Relaxed structures: I4/mmm Pt2Si(101) on P-3m1 CaMg2Sb2(0001)

4 cells of Pt2Si(101) on 3 of CaMg2Sb2(0001), with [1-1-1] along [1-100]; the film is strained by +2.3% and −2.3% in the plane and +0.0% along its normal. The learned potential PET-MAD placed the film on the substrate, for up to three pairs of terminations. DFT then relaxed up to 6 Å on each side of the interface, with the rest of the substrate held and the rest of the film rigid, and the same atoms of each slab alone.

The interface (9 Ca, 18 Mg, 32 Pt, 18 Sb and 16 Si atoms), relaxed in r2SCAN+rVV10:
93
Lattice="0 8.0572 0 -6.9777 -4.0286 0 0 0 48" pbc="T T F"
Mg -4.655 -2.681 7.429
Mg -2.329 1.347 7.429
Mg -0.003 5.376 7.429
Sb -2.327 -1.34 8.023
Sb -4.653 2.689 8.023
Sb -0.001 2.689 8.023
Ca -6.974 -4.027 9.98
Ca -4.648 0.002 9.98
Ca -2.322 4.031 9.98
Sb -4.652 -2.686 11.806
Sb -2.326 1.343 11.806
Sb 0 5.371 11.806
Mg -2.326 -1.343 12.734
Mg -4.652 2.686 12.734
Mg 0 2.686 12.734
Mg -4.652 -2.686 14.712
Mg -2.326 1.343 14.712
Mg 0 5.371 14.712
Sb -2.326 -1.343 15.639
Sb -4.652 2.686 15.639
Sb 0 2.686 15.639
Ca -4.652 0 17.492
Ca 0 0 17.492
Ca -2.326 4.029 17.492
Sb -4.652 -2.686 19.345
Sb -2.326 1.343 19.345
Sb 0 5.371 19.345
Mg -2.326 -1.343 20.272
Mg -4.652 2.686 20.272
Mg 0 2.686 20.272
Mg -4.652 -2.686 22.25
Mg -2.326 1.343 22.25
Mg 0 5.371 22.25
Sb -6.977 -1.343 23.137
Sb -2.326 -1.343 23.232
Sb -4.652 2.686 23.151
Ca -6.952 -3.99 24.99
Ca -4.701 0.009 24.992
Ca -2.311 3.989 24.989
Sb -4.744 -2.703 26.79
Sb -6.92 1.28 26.794
Sb -2.304 1.433 26.779
Mg -2.329 -1.339 27.477
Mg -4.654 2.685 27.562
Mg -0.003 2.684 27.872
Pt -5.87 0.714 29.396
Pt -2.349 2.602 29.386
Pt -5.745 4.709 29.391
Pt -2.329 6.704 29.988
Si -4.701 -1.303 30.121
Si -1.108 0.679 30.121
Si -1.185 4.624 30.125
Si -4.657 2.677 30.252
Pt -0.002 2.673 31.031
Pt -3.577 0.717 31.104
Pt -6.894 2.741 31.102
Pt -3.492 4.586 31.098
Pt -1.143 4.716 32.65
Pt -4.663 -1.367 32.654
Pt -1.193 0.697 32.664
Pt -4.662 2.688 32.749
Si -3.51 0.661 33.499
Si -0.01 2.697 33.478
Si -3.486 4.709 33.493
Si -0.021 6.731 33.499
Pt -5.829 -3.347 34.299
Pt -2.341 -1.333 34.299
Pt -5.829 0.682 34.299
Pt -2.341 2.696 34.299
Pt -3.567 0.792 35.945
Pt -0.078 2.806 35.945
Pt -3.567 4.821 35.945
Pt -0.078 6.835 35.945
Si -5.895 -3.232 36.751
Si -2.406 -1.218 36.751
Si -5.895 0.796 36.751
Si -2.406 2.811 36.751
Pt -4.739 -1.207 37.574
Pt -1.25 0.807 37.574
Pt -4.739 2.821 37.574
Pt -1.25 4.836 37.574
Pt -5.907 -3.21 39.154
Pt -2.418 -1.196 39.154
Pt -5.907 0.819 39.154
Pt -2.418 2.833 39.154
Si -4.743 -1.194 40.117
Si -1.254 0.82 40.117
Si -4.743 2.834 40.117
Si -1.254 4.849 40.117
Pt -3.581 0.819 40.591
Pt -0.092 2.833 40.591
Pt -3.581 4.848 40.591
Pt -0.092 6.862 40.591

The strained slab of I4/mmm Pt2Si(101) alone (32 Pt and 16 Si atoms), relaxed in r2SCAN+rVV10:
48
Lattice="0 8.0572 0 -6.9777 -4.0286 0 0 0 24" pbc="T T F"
Pt -5.815 0.658 6.549
Pt -2.326 2.672 6.549
Pt -5.815 4.686 6.549
Pt -2.326 6.701 6.549
Si -4.653 -1.352 7.046
Si -1.165 0.662 7.046
Si -4.653 2.676 7.046
Si -1.165 4.69 7.046
Pt -6.976 -1.35 7.964
Pt -3.488 0.665 7.964
Pt -6.976 2.679 7.964
Pt -3.488 4.693 7.964
Pt -4.66 -1.339 9.556
Pt -1.171 0.676 9.556
Pt -4.66 2.69 9.556
Pt -1.171 4.704 9.556
Si -3.5 0.683 10.375
Si -0.011 2.697 10.375
Si -3.5 4.712 10.375
Si -0.011 6.726 10.375
Pt -5.829 -3.342 11.179
Pt -2.34 -1.328 11.179
Pt -5.829 0.686 11.179
Pt -2.34 2.701 11.179
Pt -3.567 0.797 12.825
Pt -0.078 2.811 12.825
Pt -3.567 4.825 12.825
Pt -0.078 6.84 12.825
Si -5.894 -3.227 13.632
Si -2.406 -1.213 13.632
Si -5.894 0.801 13.632
Si -2.406 2.815 13.632
Pt -4.739 -1.203 14.454
Pt -1.25 0.812 14.454
Pt -4.739 2.826 14.454
Pt -1.25 4.84 14.454
Pt -5.907 -3.205 16.035
Pt -2.418 -1.191 16.035
Pt -5.907 0.823 16.035
Pt -2.418 2.838 16.035
Si -4.743 -1.19 16.997
Si -1.254 0.825 16.997
Si -4.743 2.839 16.997
Si -1.254 4.853 16.997
Pt -3.581 0.824 17.471
Pt -0.092 2.838 17.471
Pt -3.581 4.852 17.471
Pt -0.092 6.867 17.471
